Relaxed crystal structures

CdZrN2 (P3m1), relaxed in r2SCAN+D4:
{"group": "P3m1", "cell": {"a": 3.338, "c": 5.714}, "sites": [["Zr", "1a", 0, 0, 0], ["N", "1b", "1/3", "2/3", 0.1674], ["Cd", "1b", "1/3", "2/3", 0.5413], ["N", "1c", "2/3", "1/3", 0.7748]]}

ZnZrN2 (R-3m), relaxed in r2SCAN+D4:
{"group": "R-3m", "cell": {"a": 3.496, "c": 26.591}, "sites": [["Zr", "6c", 0, 0, 0.3843], ["N", "6c", 0, 0, 0.3008], ["N", "6c", 0, 0, 0.1147], ["Zn", "6c", 0, 0, 0.198]]}

ZnZrN2 (P-3m1), relaxed in r2SCAN+D4:
{"group": "P-3m1", "cell": {"a": 3.272, "c": 10.598}, "sites": [["N", "1a", 0, 0, 0], ["Zr", "2d", "1/3", "2/3", 0.1354], ["N", "2d", "1/3", "2/3", 0.7773], ["Zn", "2d", "1/3", "2/3", 0.5904], ["N", "1b", 0, 0, 0.5]]}

ZnZrN2 (R-3m), relaxed in r2SCAN+D4:
{"group": "R-3m", "cell": {"a": 3.282, "c": 31.647}, "sites": [["N", "3a", 0, 0, 0], ["Zr", "6c", 0, 0, 0.3787], ["N", "6c", 0, 0, 0.2592], ["Zn", "6c", 0, 0, 0.1967], ["N", "3b", 0, 0, 0.5]]}

ZnZrN2 (P3m1), relaxed in r2SCAN+D4:
{"group": "P3m1", "cell": {"a": 3.371, "c": 10.634}, "sites": [["N", "1a", 0, 0, 0], ["Zn", "1b", "1/3", "2/3", 0.0745], ["N", "1b", "1/3", "2/3", 0.2664], ["Zr", "1a", 0, 0, 0.333], ["N", "1a", 0, 0, 0.5171], ["Zr", "1b", "1/3", "2/3", 0.6328], ["N", "1c", "2/3", "1/3", 0.721], ["Zn", "1c", "2/3", "1/3", 0.902]]}

ZrNCl (P4/nmm), relaxed in r2SCAN+D4:
{"group": "P4/nmm", "origin": 1, "cell": {"a": 3.667, "c": 7.672}, "sites": [["N", "2a", 0, 0, 0], ["Zr", "2c", 0, 0.5, 0.1341], ["Cl", "2c", 0, 0.5, 0.659]]}
